Relaxed surfaces of AlNSi2C2 (Pmn21)

Miller indices refer to the conventional cell with roughly a = 3.1 Å, b = 9.2 Å, c = 4.4 Å. A slab's termination, or an adsorbate's site, needn't be the most stable one. Unless it was free, the lattice is the bulk crystal's, which may come from another functional.

A (010) slab (4 Al, 8 C, 4 N and 8 Si atoms), relaxed in r2SCAN:
24
Lattice="3.0818 0 0 0 4.3753 0 0 0 30.8221" pbc="T T F"
N 0 1.039 7.016
Al 1.541 1.953 7.168
Si 0 0.022 8.458
C 1.541 3.365 8.496
C 0 1.15 10.008
Si 1.541 2.248 10.04
Si 0 0.067 11.557
C 1.541 3.348 11.581
C 0 1.163 13.082
Si 1.541 2.208 13.087
N 1.541 3.19 14.602
Al 0 4.322 14.631
N 0 1.002 16.22
Al 1.541 2.134 16.191
Si 0 0.02 17.736
C 1.541 3.351 17.74
C 0 1.16 19.241
Si 1.541 2.255 19.265
Si 0 0.06 20.783
C 1.541 3.338 20.815
C 0 1.178 22.326
Si 1.541 2.21 22.364
Al 0 4.141 23.654
N 1.541 3.227 23.807
